Relaxed structures from a DFT study of N on C's site at the Si core of the Lomer edge dislocation in SiC (F-43m)

They can include metastable forms and reference structures, such as a clean host or a free molecule. Learned potentials proposed many of the starting structures, and made any amorphous part.

The defect in the dipole's cell (C279NSi280, charge -1), relaxed in r2SCAN:
560
Lattice="15.3561 -15.482 -1.5404 15.3562 15.482 1.5401 0 0 12.3218" pbc="T T T"
Si 15.314 -13.818 0
C 16.969 -12.724 0
C 13.916 -12.65 0
Si 15.751 -9.397 0.001
Si 18.832 -9.444 0.001
Si 12.739 -9.319 0
Si 9.729 -9.214 0
C 20.433 -8.356 0.001
C 14.275 -8.264 0
C 17.315 -8.306 0.001
C 8.186 -8.198 0
C 11.265 -8.204 0
Si 6.633 -5.167 0
Si 9.745 -5.166 -0.001
Si 12.74 -5.072 0
Si 15.737 -4.989 0.001
Si 18.824 -4.952 0.001
Si 21.965 -4.887 0.001
Si 25.116 -4.886 -0.001
N 8.188 -4.175 -0.001
C 5.194 -4.055 0
C 11.183 -4.055 -0.001
C 14.161 -3.905 0
C 17.216 -3.861 0.001
C 20.34 -3.794 0.001
C 26.746 -3.79 -0.001
C 23.542 -3.695 0
Si 7.041 -1.028 0
Si 9.34 -1.027 -0.001
Si 4.176 -0.672 0
Si 12.207 -0.672 -0.001
Si 1.123 -0.581 0
Si 15.256 -0.582 0
Si 18.357 -0.52 0.001
Si 28.73 -0.516 -0.001
Si 21.548 -0.373 0.001
Si 25.533 -0.37 0
C 15.066 -14.904 1.54
Si 14.075 -11.563 1.54
Si 17.126 -11.63 1.541
C 18.761 -10.563 1.541
C 15.664 -10.489 1.541
C 12.675 -10.372 1.54
Si 8.187 -7.192 1.539
Si 11.274 -7.183 1.536
Si 14.292 -7.195 1.54
Si 17.33 -7.192 1.541
Si 20.437 -7.202 1.541
Si 23.542 -7.206 1.54
C 6.656 -6.158 1.531
C 9.719 -6.159 1.531
C 12.776 -6.116 1.54
C 15.789 -6.083 1.541
C 18.869 -6.077 1.541
C 21.988 -6.039 1.541
Si 5.242 -3.016 1.546
Si 11.139 -3.015 1.545
Si 14.049 -2.819 1.542
Si 17.101 -2.757 1.542
Si 20.255 -2.667 1.542
Si 26.827 -2.667 1.539
Si 23.537 -2.538 1.541
C 6.775 -2.067 1.523
C 9.603 -2.067 1.522
C 3.931 -1.758 1.54
C 12.449 -1.758 1.539
C 15.47 -1.671 1.54
C 18.565 -1.614 1.541
C 28.526 -1.61 1.54
C 21.774 -1.483 1.541
C 25.313 -1.48 1.54
Si 6.24 1.439 1.54
Si 10.144 1.436 1.538
Si 3.05 1.6 1.541
Si 13.329 1.598 1.538
Si 16.415 1.662 1.54
Si 19.432 1.756 1.54
Si 27.649 1.758 1.54
Si 22.251 2.08 1.541
Si 24.831 2.082 1.54
C 8.185 2.408 1.538
C 4.781 2.652 1.541
C 11.595 2.655 1.537
C 14.762 2.76 1.538
C 17.814 2.832 1.539
C 20.699 3.047 1.541
C 26.385 3.048 1.54
C 23.542 3.32 1.541
Si 6.623 5.944 1.54
Si 9.75 5.942 1.539
Si 12.897 6.037 1.538
Si 15.978 6.084 1.539
Si 18.989 6.161 1.54
Si 21.999 6.267 1.541
C 8.187 7.108 1.54
C 11.296 7.129 1.539
C 14.415 7.179 1.538
C 17.454 7.22 1.54
C 20.464 7.278 1.54
Si 18.994 10.408 1.54
Si 12.905 10.531 1.539
Si 15.996 10.493 1.539
C 14.517 11.624 1.54
C 17.573 11.579 1.54
Si 8.19 -3.164 1.558
Si 15.314 -13.818 3.08
C 16.97 -12.725 3.081
C 13.916 -12.65 3.08
Si 15.751 -9.396 3.081
Si 18.833 -9.444 3.081
Si 12.738 -9.316 3.078
Si 9.728 -9.21 3.08
C 20.433 -8.356 3.081
C 14.276 -8.264 3.08
C 17.315 -8.307 3.081
C 8.186 -8.193 3.079
C 11.264 -8.2 3.076
Si 6.643 -5.159 3.086
Si 9.735 -5.158 3.085
Si 12.745 -5.07 3.082
Si 15.74 -4.989 3.082
Si 18.826 -4.952 3.082
Si 21.966 -4.887 3.081
Si 25.115 -4.886 3.08
C 8.188 -4.182 3.067
C 5.176 -4.059 3.081
C 11.2 -4.059 3.08
C 14.169 -3.907 3.081
C 17.22 -3.861 3.081
C 20.341 -3.794 3.082
C 26.745 -3.791 3.08
C 23.542 -3.695 3.081
Si 7.042 -1.044 3.079
Si 9.34 -1.042 3.078
Si 4.176 -0.674 3.082
Si 12.207 -0.674 3.081
Si 1.123 -0.581 3.081
Si 15.256 -0.582 3.081
Si 18.357 -0.52 3.081
Si 28.73 -0.516 3.08
Si 21.548 -0.372 3.081
Si 25.533 -0.37 3.08
C 5.9 0.368 3.076
C 10.48 0.368 3.073
C 2.799 0.515 3.081
C 13.581 0.516 3.078
C 16.667 0.577 3.08
C 19.76 0.674 3.08
C 27.327 0.676 3.081
C 22.723 1.066 3.081
C 24.361 1.068 3.081
Si 8.187 3.583 3.08
Si 4.911 3.763 3.082
Si 11.465 3.764 3.078
Si 14.604 3.852 3.079
Si 17.652 3.917 3.079
Si 20.604 4.094 3.081
Si 26.478 4.097 3.08
Si 23.541 4.282 3.081
C 6.596 4.78 3.081
C 9.776 4.78 3.079
C 12.968 4.921 3.078
C 16.065 4.995 3.079
C 19.053 5.11 3.08
C 22.012 5.268 3.081
C 25.072 5.268 3.081
Si 11.291 8.279 3.079
Si 14.4 8.29 3.079
Si 17.439 8.286 3.08
Si 20.457 8.298 3.077
C 9.741 9.445 3.08
C 12.862 9.408 3.079
C 15.943 9.401 3.079
C 18.956 9.367 3.08
Si 14.631 12.725 3.08
Si 17.686 12.663 3.082
C 16.266 13.813 3.08
C 15.066 -14.903 4.621
Si 14.075 -11.562 4.62
Si 17.126 -11.63 4.621
C 18.762 -10.565 4.622
C 15.664 -10.489 4.621
C 12.675 -10.371 4.619
Si 8.187 -7.184 4.621
Si 11.276 -7.185 4.621
Si 14.293 -7.195 4.621
Si 17.331 -7.192 4.622
Si 20.437 -7.202 4.622
Si 23.542 -7.206 4.62
C 6.641 -6.175 4.62
C 9.734 -6.175 4.619
C 12.779 -6.118 4.62
C 15.791 -6.084 4.621
C 18.87 -6.078 4.622
C 21.989 -6.039 4.621
Si 8.19 -3.172 4.621
Si 5.246 -3.015 4.623
Si 11.134 -3.014 4.622
Si 14.05 -2.819 4.622
Si 17.102 -2.757 4.622
Si 20.256 -2.667 4.622
Si 26.826 -2.667 4.62
Si 23.537 -2.538 4.621
C 6.772 -2.054 4.618
C 9.606 -2.054 4.617
C 3.929 -1.758 4.621
C 12.451 -1.759 4.62
C 15.472 -1.671 4.621
C 18.566 -1.613 4.622
C 28.525 -1.61 4.62
C 21.775 -1.482 4.622
C 25.313 -1.48 4.621
Si 6.241 1.434 4.62
Si 10.143 1.432 4.618
Si 3.05 1.599 4.621
Si 13.329 1.598 4.619
Si 16.415 1.662 4.62
Si 19.433 1.756 4.621
Si 27.649 1.758 4.621
Si 22.251 2.081 4.622
Si 24.831 2.082 4.621
C 8.185 2.406 4.619
C 4.782 2.65 4.62
C 11.594 2.652 4.616
C 14.761 2.76 4.618
C 17.814 2.832 4.619
C 20.699 3.047 4.622
C 26.385 3.049 4.62
C 23.542 3.32 4.621
Si 6.623 5.943 4.621
Si 9.75 5.942 4.619
Si 12.897 6.037 4.619
Si 15.978 6.084 4.619
Si 18.99 6.163 4.619
Si 22 6.271 4.621
C 8.187 7.108 4.62
C 11.296 7.128 4.619
C 14.414 7.178 4.619
C 17.454 7.22 4.62
C 20.465 7.282 4.617
Si 18.989 10.41 4.623
Si 12.904 10.531 4.62
Si 15.993 10.493 4.62
C 14.513 11.623 4.62
C 17.565 11.577 4.621
Si 15.314 -13.818 6.161
C 16.969 -12.724 6.162
C 13.915 -12.648 6.161
Si 15.752 -9.397 6.161
Si 18.833 -9.444 6.162
Si 12.74 -9.318 6.161
Si 9.729 -9.208 6.161
C 20.433 -8.356 6.161
C 14.277 -8.265 6.161
C 17.316 -8.307 6.162
C 8.186 -8.193 6.161
C 11.269 -8.206 6.161
Si 6.646 -5.16 6.161
Si 9.731 -5.159 6.16
Si 12.743 -5.07 6.161
Si 15.741 -4.989 6.162
Si 18.826 -4.952 6.162
Si 21.966 -4.887 6.162
Si 25.115 -4.886 6.16
C 8.188 -4.179 6.16
C 5.177 -4.059 6.161
C 11.2 -4.059 6.16
C 14.169 -3.907 6.161
C 17.22 -3.862 6.162
C 20.342 -3.794 6.162
C 26.745 -3.791 6.16
C 23.542 -3.695 6.161
Si 7.04 -1.039 6.161
Si 9.341 -1.038 6.16
Si 4.176 -0.674 6.161
Si 12.206 -0.674 6.16
Si 1.123 -0.581 6.161
Si 15.256 -0.582 6.161
Si 18.357 -0.52 6.162
Si 28.73 -0.516 6.161
Si 21.549 -0.372 6.162
Si 25.532 -0.369 6.161
C 5.898 0.373 6.162
C 10.482 0.372 6.159
C 2.798 0.515 6.162
C 13.581 0.516 6.159
C 16.668 0.578 6.16
C 19.761 0.674 6.161
C 27.327 0.676 6.161
C 22.723 1.067 6.162
C 24.361 1.068 6.161
Si 8.187 3.581 6.16
Si 4.912 3.761 6.162
Si 11.464 3.762 6.158
Si 14.604 3.851 6.159
Si 17.653 3.918 6.159
Si 20.605 4.096 6.161
Si 26.478 4.099 6.16
Si 23.541 4.284 6.161
C 6.596 4.779 6.161
C 9.776 4.779 6.159
C 12.967 4.92 6.158
C 16.064 4.995 6.159
C 19.053 5.111 6.159
C 22.012 5.27 6.161
C 25.071 5.27 6.16
Si 11.291 8.279 6.159
Si 14.399 8.289 6.159
Si 17.438 8.285 6.161
Si 20.455 8.296 6.162
C 9.741 9.445 6.16
C 12.861 9.408 6.159
C 15.941 9.401 6.16
C 18.952 9.365 6.161
Si 14.63 12.725 6.16
Si 17.686 12.663 6.161
C 16.265 13.813 6.161
C 15.066 -14.903 7.701
Si 14.075 -11.561 7.702
Si 17.126 -11.63 7.702
C 18.761 -10.563 7.702
C 15.664 -10.489 7.702
C 12.674 -10.371 7.702
Si 8.187 -7.184 7.7
Si 11.276 -7.185 7.7
Si 14.293 -7.195 7.701
Si 17.33 -7.192 7.702
Si 20.437 -7.202 7.702
Si 23.542 -7.206 7.701
C 6.641 -6.175 7.702
C 9.734 -6.175 7.702
C 12.779 -6.118 7.701
C 15.791 -6.084 7.702
C 18.87 -6.078 7.702
C 21.989 -6.039 7.702
Si 8.19 -3.172 7.7
Si 5.246 -3.015 7.699
Si 11.134 -3.014 7.698
Si 14.05 -2.819 7.701
Si 17.102 -2.757 7.702
Si 20.256 -2.667 7.703
Si 26.826 -2.667 7.7
Si 23.537 -2.538 7.702
C 6.772 -2.054 7.703
C 9.606 -2.054 7.702
C 3.929 -1.758 7.701
C 12.451 -1.759 7.7
C 15.472 -1.671 7.701
C 18.566 -1.613 7.702
C 28.525 -1.61 7.701
C 21.775 -1.482 7.702
C 25.313 -1.48 7.701
Si 6.241 1.434 7.702
Si 10.143 1.432 7.7
Si 3.05 1.599 7.702
Si 13.329 1.598 7.699
Si 16.415 1.662 7.701
Si 19.433 1.757 7.701
Si 27.649 1.759 7.701
Si 22.251 2.082 7.702
Si 24.831 2.083 7.701
C 8.185 2.406 7.701
C 4.782 2.65 7.704
C 11.594 2.652 7.699
C 14.762 2.76 7.699
C 17.814 2.834 7.7
C 20.699 3.048 7.702
C 26.385 3.05 7.701
C 23.542 3.322 7.702
Si 6.623 5.943 7.701
Si 9.75 5.941 7.7
Si 12.897 6.037 7.699
Si 15.977 6.083 7.7
Si 18.989 6.162 7.701
Si 21.999 6.273 7.701
C 8.187 7.108 7.7
C 11.296 7.128 7.699
C 14.413 7.178 7.699
C 17.452 7.219 7.701
C 20.46 7.277 7.701
Si 18.99 10.411 7.701
Si 12.903 10.531 7.7
Si 15.992 10.493 7.7
C 14.513 11.623 7.7
C 17.564 11.577 7.701
Si 15.314 -13.818 9.241
C 16.969 -12.724 9.242
C 13.916 -12.65 9.242
Si 15.751 -9.396 9.242
Si 18.832 -9.444 9.242
Si 12.738 -9.316 9.243
Si 9.728 -9.21 9.242
C 20.433 -8.356 9.242
C 14.276 -8.264 9.242
C 17.315 -8.306 9.242
C 8.186 -8.193 9.243
C 11.264 -8.2 9.245
Si 6.643 -5.16 9.236
Si 9.735 -5.158 9.235
Si 12.745 -5.07 9.239
Si 15.74 -4.989 9.242
Si 18.826 -4.952 9.242
Si 21.966 -4.887 9.242
Si 25.115 -4.886 9.241
C 5.176 -4.059 9.241
C 11.2 -4.059 9.24
C 14.169 -3.907 9.241
C 17.22 -3.861 9.242
C 20.341 -3.794 9.242
C 26.745 -3.791 9.24
C 23.542 -3.695 9.241
Si 7.042 -1.043 9.242
Si 9.339 -1.042 9.241
Si 4.176 -0.674 9.24
Si 12.207 -0.674 9.239
Si 1.123 -0.581 9.241
Si 15.256 -0.582 9.241
Si 18.357 -0.52 9.242
Si 28.73 -0.516 9.241
Si 21.548 -0.372 9.242
Si 25.532 -0.369 9.241
C 5.9 0.368 9.247
C 10.48 0.368 9.245
C 2.799 0.515 9.242
C 13.581 0.516 9.239
C 16.667 0.578 9.241
C 19.76 0.674 9.241
C 27.327 0.676 9.241
C 22.723 1.067 9.242
C 24.361 1.068 9.241
Si 8.187 3.583 9.24
Si 4.911 3.763 9.242
Si 11.465 3.764 9.239
Si 14.604 3.852 9.239
Si 17.653 3.918 9.241
Si 20.605 4.096 9.242
Si 26.478 4.099 9.241
Si 23.541 4.284 9.242
C 6.596 4.78 9.242
C 9.776 4.78 9.24
C 12.968 4.921 9.239
C 16.065 4.995 9.24
C 19.054 5.112 9.243
C 22.012 5.27 9.242
C 25.071 5.27 9.242
Si 11.291 8.279 9.24
Si 14.399 8.289 9.24
Si 17.438 8.286 9.24
Si 20.455 8.296 9.241
C 9.741 9.445 9.241
C 12.861 9.408 9.24
C 15.941 9.401 9.24
C 18.952 9.365 9.241
Si 14.63 12.725 9.24
Si 17.686 12.663 9.24
C 16.265 13.813 9.241
C 8.188 -4.182 9.254
C 15.066 -14.904 10.782
Si 14.075 -11.563 10.782
Si 17.126 -11.63 10.782
C 18.761 -10.563 10.783
C 15.664 -10.489 10.782
C 12.675 -10.372 10.782
Si 8.187 -7.192 10.782
Si 11.274 -7.182 10.785
Si 14.292 -7.195 10.782
Si 17.329 -7.192 10.783
Si 20.437 -7.202 10.782
Si 23.542 -7.206 10.781
C 6.656 -6.158 10.79
C 9.719 -6.159 10.79
C 12.775 -6.116 10.782
C 15.788 -6.083 10.783
C 18.869 -6.077 10.783
C 21.988 -6.039 10.782
Si 8.19 -3.164 10.763
Si 5.242 -3.016 10.776
Si 11.139 -3.015 10.776
Si 14.049 -2.819 10.78
Si 17.101 -2.757 10.782
Si 20.255 -2.667 10.783
Si 26.827 -2.667 10.781
Si 23.537 -2.538 10.782
C 6.775 -2.067 10.798
C 9.603 -2.067 10.797
C 3.93 -1.758 10.782
C 12.449 -1.758 10.781
C 15.47 -1.67 10.782
C 18.565 -1.613 10.782
C 28.526 -1.61 10.781
C 21.774 -1.483 10.782
C 25.313 -1.48 10.781
Si 6.24 1.439 10.782
Si 10.145 1.436 10.78
Si 3.05 1.6 10.782
Si 13.329 1.599 10.78
Si 16.415 1.662 10.781
Si 19.433 1.756 10.782
Si 27.649 1.758 10.781
Si 22.251 2.081 10.782
Si 24.831 2.082 10.781
C 8.185 2.408 10.781
C 4.781 2.652 10.783
C 11.595 2.655 10.778
C 14.762 2.76 10.78
C 17.814 2.833 10.781
C 20.699 3.047 10.782
C 26.385 3.049 10.781
C 23.542 3.32 10.781
Si 6.623 5.944 10.782
Si 9.75 5.942 10.78
Si 12.897 6.037 10.779
Si 15.978 6.084 10.78
Si 18.991 6.163 10.784
Si 22 6.271 10.782
C 8.187 7.108 10.781
C 11.296 7.129 10.78
C 14.415 7.179 10.78
C 17.454 7.22 10.782
C 20.465 7.282 10.786
Si 18.989 10.41 10.779
Si 12.904 10.531 10.78
Si 15.993 10.493 10.78
C 14.513 11.623 10.781
C 17.565 11.577 10.781
C 5.895 0.375 12.322
C 10.484 0.375 12.32
C 2.798 0.516 12.323
C 13.581 0.516 12.319
C 16.667 0.578 12.321
C 19.76 0.674 12.321
C 27.327 0.676 12.322
C 22.723 1.066 12.322
C 24.361 1.068 12.322
Si 8.187 3.584 12.321
Si 4.91 3.764 12.323
Si 11.465 3.764 12.319
Si 14.604 3.852 12.32
Si 17.652 3.917 12.321
Si 20.604 4.094 12.322
Si 26.478 4.097 12.321
Si 23.541 4.282 12.322
C 6.596 4.781 12.322
C 9.776 4.781 12.32
C 12.968 4.922 12.319
C 16.065 4.995 12.32
C 19.053 5.11 12.322
C 22.012 5.268 12.322
C 25.072 5.268 12.321
Si 11.291 8.28 12.32
Si 14.4 8.29 12.32
Si 17.439 8.286 12.321
Si 20.457 8.298 12.326
C 9.741 9.445 12.321
C 12.862 9.408 12.321
C 15.943 9.402 12.321
C 18.956 9.367 12.322
Si 14.631 12.725 12.321
Si 17.686 12.663 12.32
C 16.266 13.814 12.321
